Relaxed structures from a DFT study of GaI3 adsorbed on α-cristobalite SiO2(101) with 4.9 single silanols per nm²

They can include metastable forms and reference structures, such as a clean host or a free molecule. Learned potentials proposed many of the starting structures, and made any amorphous part.

A slab (GaH16I3O64Si32), relaxed in r2SCAN+rVV10 with the first 40 atoms held:
116
Lattice="12.8567 0 0 -2.0524 12.6918 0 0 0 29" pbc="T T F"
H 7.08 2.814 5
H 3.353 5.987 5
H -0.375 9.16 5
H 8.755 12.333 5
H 1.73 0.184 5.474
H 10.859 3.357 5.474
H 7.132 6.53 5.474
H 3.405 9.703 5.474
O 5.86 1.102 6.332
O 2.133 4.275 6.332
O 11.262 7.448 6.332
O 7.535 10.621 6.332
Si 6.589 2.542 6.355
Si 2.862 5.715 6.355
Si -0.866 8.888 6.355
Si 8.264 12.061 6.355
Si 2.254 0.294 6.843
O 9.267 0.518 6.773
Si 11.383 3.467 6.843
O 5.539 3.691 6.773
Si 7.656 6.64 6.843
O 1.812 6.864 6.773
Si 3.929 9.813 6.843
O 10.941 10.037 6.773
O 0 2.816 6.898
O 9.129 5.989 6.898
O 5.402 9.162 6.898
O 1.675 12.335 6.898
Si 5.232 0.017 7.345
O 2.383 1.84 7.29
Si 1.505 3.19 7.345
O 11.512 5.013 7.29
Si 10.634 6.363 7.345
O 7.785 8.186 7.29
Si 6.907 9.536 7.345
O 4.058 11.358 7.29
O 7.806 2.577 7.414
O 4.078 5.75 7.414
O 0.351 8.923 7.414
O 9.48 12.096 7.414
Si 9.106 1.72 7.852
O 10.409 2.675 7.864
Si 5.374 4.891 7.853
O 6.68 5.843 7.864
Si 1.652 8.066 7.852
O 2.953 9.021 7.866
Si 10.776 11.24 7.853
O -0.771 12.187 7.865
O 5.258 0.613 8.845
O 1.575 3.837 8.816
O 10.64 6.977 8.841
O 6.932 10.178 8.822
O 5.148 4.317 9.345
O 8.921 1.156 9.352
O 1.463 7.5 9.356
O 10.545 10.701 9.357
O 0.166 2.074 10.154
Si 0.912 3.507 10.236
O 5.53 8.467 10.228
Si 4.644 0.369 10.316
O 9.169 5.329 10.269
Si 9.991 6.72 10.296
Si 6.285 9.902 10.271
O 1.793 11.65 10.337
O 3.624 1.578 10.646
O -0.17 4.667 10.565
O 5.25 11.086 10.631
O 9.03 7.947 10.688
Si 9.416 1.347 10.882
Si 5.666 4.489 10.87
Si 1.967 7.662 10.887
Si 11.069 10.861 10.88
O 7.126 3.824 11.028
O -0.326 10.195 11.006
O 10.906 0.753 11.076
O 3.448 7.073 11.091
Si 12.449 1.111 11.334
O 9.522 2.906 11.303
O 5.816 6.048 11.269
O -1.641 12.413 11.33
O 5.814 0.388 11.428
O 2.04 3.551 11.387
Si 8.642 4.26 11.375
O 11.194 6.665 11.388
Si 4.996 7.435 11.366
O 2.018 9.203 11.36
O 7.452 9.924 11.383
Si 1.19 10.59 11.397
Si -0.329 5.827 11.666
O 8.397 0.54 11.829
Si 3.372 2.711 11.777
O 4.627 3.725 11.847
O 0.942 6.792 11.802
Si 8.771 9.097 11.805
Si 5.087 12.213 11.794
O 10.047 10.09 11.861
O -0.219 1.935 12.742
O 8.801 4.997 12.805
O 5.175 8.135 12.825
O 1.31 11.301 12.856
H -0.5 3.999 13.008
O -0.505 4.975 13.1
H 0.643 1.847 13.176
O 3.011 2.015 13.201
H 6.053 8.086 13.226
O 8.402 8.468 13.25
O 4.935 11.525 13.245
H 4.861 10.566 13.283
H 3.462 1.193 13.422
H 9.05 4.513 13.603
H 1.207 10.747 13.634
H 9.081 7.974 13.726
I -1.108 8 14.786
Ga -0.503 5.559 15.038
I 1.834 5.013 15.697
I 10.52 4.055 15.888

A slab (GaH16I3O64Si32), relaxed in r2SCAN+rVV10 with the first 40 atoms held:
116
Lattice="12.8567 0 0 -2.0524 12.6918 0 0 0 29" pbc="T T F"
H 7.08 2.814 5
H 3.353 5.987 5
H -0.375 9.16 5
H 8.755 12.333 5
H 1.73 0.184 5.474
H 10.859 3.357 5.474
H 7.132 6.53 5.474
H 3.405 9.703 5.474
O 5.86 1.102 6.332
O 2.133 4.275 6.332
O 11.262 7.448 6.332
O 7.535 10.621 6.332
Si 6.589 2.542 6.355
Si 2.862 5.715 6.355
Si -0.866 8.888 6.355
Si 8.264 12.061 6.355
Si 2.254 0.294 6.843
O 9.267 0.518 6.773
Si 11.383 3.467 6.843
O 5.539 3.691 6.773
Si 7.656 6.64 6.843
O 1.812 6.864 6.773
Si 3.929 9.813 6.843
O 10.941 10.037 6.773
O 0 2.816 6.898
O 9.129 5.989 6.898
O 5.402 9.162 6.898
O 1.675 12.335 6.898
Si 5.232 0.017 7.345
O 2.383 1.84 7.29
Si 1.505 3.19 7.345
O 11.512 5.013 7.29
Si 10.634 6.363 7.345
O 7.785 8.186 7.29
Si 6.907 9.536 7.345
O 4.058 11.358 7.29
O 7.806 2.577 7.414
O 4.078 5.75 7.414
O 0.351 8.923 7.414
O 9.48 12.096 7.414
Si 5.373 4.891 7.85
Si 9.104 1.721 7.856
O 10.409 2.671 7.866
O 6.681 5.842 7.866
Si 1.653 8.066 7.852
O 2.954 9.023 7.862
Si 10.78 11.238 7.855
O -0.775 12.193 7.863
O 5.262 0.668 8.816
O 1.525 3.823 8.828
O 10.657 6.972 8.84
O 6.947 10.171 8.824
O 5.131 4.317 9.338
O 8.898 1.184 9.371
O 1.476 7.499 9.352
O 10.59 10.67 9.357
Si 4.582 0.405 10.248
O 0.062 2.163 10.241
O 5.508 8.485 10.236
O 1.744 11.681 10.203
Si 0.858 3.577 10.273
O 9.2 5.318 10.278
Si 10.012 6.723 10.296
Si 6.281 9.908 10.264
O 3.562 1.604 10.591
O -0.149 4.788 10.616
O 8.999 7.94 10.626
O 5.259 11.117 10.581
Si 9.365 1.355 10.911
Si 5.637 4.498 10.864
Si 1.952 7.718 10.886
Si 11.064 10.875 10.894
O 7.105 3.853 11.016
O 10.842 0.755 11.133
O 3.423 7.105 11.134
O -0.315 10.279 11.134
O 5.783 6.057 11.264
O 2.072 9.286 11.26
O -1.693 12.441 11.28
O 5.746 0.41 11.37
Si 12.39 1.13 11.378
O 9.451 2.9 11.392
O 2.018 3.574 11.399
Si 8.615 4.288 11.384
O 11.168 6.731 11.424
Si 4.976 7.451 11.376
O 7.437 9.931 11.394
Si 1.233 10.658 11.361
Si 4.998 12.223 11.733
Si 3.339 2.713 11.752
O 4.605 3.717 11.836
Si -0.337 5.906 11.783
O 0.894 6.952 11.827
Si 8.76 9.071 11.76
O 10.023 10.079 11.842
O 8.33 0.528 11.854
O -0.285 1.824 12.84
O 8.733 5.068 12.806
O 5.213 8.136 12.836
O 1.463 11.378 12.808
O 4.612 11.478 13.128
H 3.303 1.045 13.244
H 0.607 1.832 13.21
O 3.034 1.969 13.168
O -0.459 5.204 13.233
H 6.117 8.092 13.177
O 8.419 8.36 13.185
H 2.363 11.316 13.16
H -0.618 4.255 13.257
H 8.789 7.48 13.329
H 5.04 10.638 13.326
H 8.968 4.568 13.599
I 6.48 2.006 14.731
Ga 8.84 1.331 14.966
I 7.739 11.752 14.955
I 10.377 3.219 15.488

A slab (H16O64Si32), relaxed in r2SCAN+rVV10 with the first 40 atoms held:
112
Lattice="12.8567 0 0 -2.0524 12.6918 0 0 0 25" pbc="T T F"
H 7.08 2.814 5
H 3.353 5.987 5
H -0.375 9.16 5
H 8.755 12.333 5
H 1.73 0.184 5.474
H 10.859 3.357 5.474
H 7.132 6.53 5.474
H 3.405 9.703 5.474
O 5.86 1.102 6.332
O 2.133 4.275 6.332
O 11.262 7.448 6.332
O 7.535 10.621 6.332
Si 6.589 2.542 6.355
Si 2.862 5.715 6.355
Si -0.866 8.888 6.355
Si 8.264 12.061 6.355
Si 2.254 0.294 6.843
O 9.267 0.518 6.773
Si 11.383 3.467 6.843
O 5.539 3.691 6.773
Si 7.656 6.64 6.843
O 1.812 6.864 6.773
Si 3.929 9.813 6.843
O 10.941 10.037 6.773
O 0 2.816 6.898
O 9.129 5.989 6.898
O 5.402 9.162 6.898
O 1.675 12.335 6.898
Si 5.232 0.017 7.345
O 2.383 1.84 7.29
Si 1.505 3.19 7.345
O 11.512 5.013 7.29
Si 10.634 6.363 7.345
O 7.785 8.186 7.29
Si 6.907 9.536 7.345
O 4.058 11.358 7.29
O 7.806 2.577 7.414
O 4.078 5.75 7.414
O 0.351 8.923 7.414
O 9.48 12.096 7.414
Si 9.1 1.718 7.849
O 10.408 2.668 7.866
Si 5.38 4.893 7.852
O 6.681 5.849 7.862
Si 1.651 8.066 7.854
O 2.954 9.02 7.863
Si 10.779 11.239 7.854
O -0.774 12.193 7.865
O 5.252 0.661 8.822
O 1.529 3.796 8.841
O 10.661 7 8.826
O 6.941 10.182 8.82
O 8.856 1.141 9.337
O 5.203 4.325 9.353
O 1.463 7.503 9.358
O 10.581 10.682 9.36
O 9.245 5.3 10.237
O 5.481 8.504 10.211
O 1.741 11.688 10.23
Si 4.585 0.413 10.264
O 0.058 2.172 10.302
Si 0.886 3.568 10.3
Si 10.001 6.732 10.269
Si 6.263 9.921 10.254
O 3.572 1.619 10.611
O -0.116 4.795 10.62
O 8.965 7.923 10.611
O 5.238 11.118 10.59
Si 9.361 1.314 10.862
Si 5.679 4.539 10.887
Si 1.94 7.715 10.893
Si 11.048 10.864 10.9
O 10.83 0.665 11.013
O 7.152 3.927 11.133
O 3.414 7.108 11.134
O -0.328 10.271 11.126
O 9.508 2.871 11.268
O 5.797 6.105 11.266
O 2.051 9.281 11.276
O -1.717 12.421 11.336
O 5.75 0.415 11.385
Si 12.342 1.102 11.368
O 2.04 3.569 11.428
Si 8.705 4.269 11.376
O 11.162 6.766 11.395
Si 4.962 7.481 11.364
O 7.421 9.929 11.384
Si 1.215 10.658 11.371
Si 8.734 9.056 11.746
Si 5.005 12.23 11.746
O 8.335 0.529 11.837
Si 3.385 2.73 11.784
O 4.623 3.769 11.829
Si -0.365 5.92 11.758
O 0.894 6.931 11.845
O 10.009 10.048 11.835
O 12.471 1.838 12.818
O 8.944 4.954 12.836
O 5.188 8.195 12.815
O 1.408 11.364 12.829
H 3.165 1.06 13.244
O 3.244 2.019 13.228
H 9.851 4.917 13.168
O -0.711 5.207 13.181
H 6.087 8.139 13.168
O 8.377 8.348 13.17
H 2.308 11.358 13.184
O 4.659 11.491 13.154
H 8.752 7.478 13.339
H 4.958 10.58 13.261
H -0.26 4.379 13.378
H 12.432 1.293 13.606
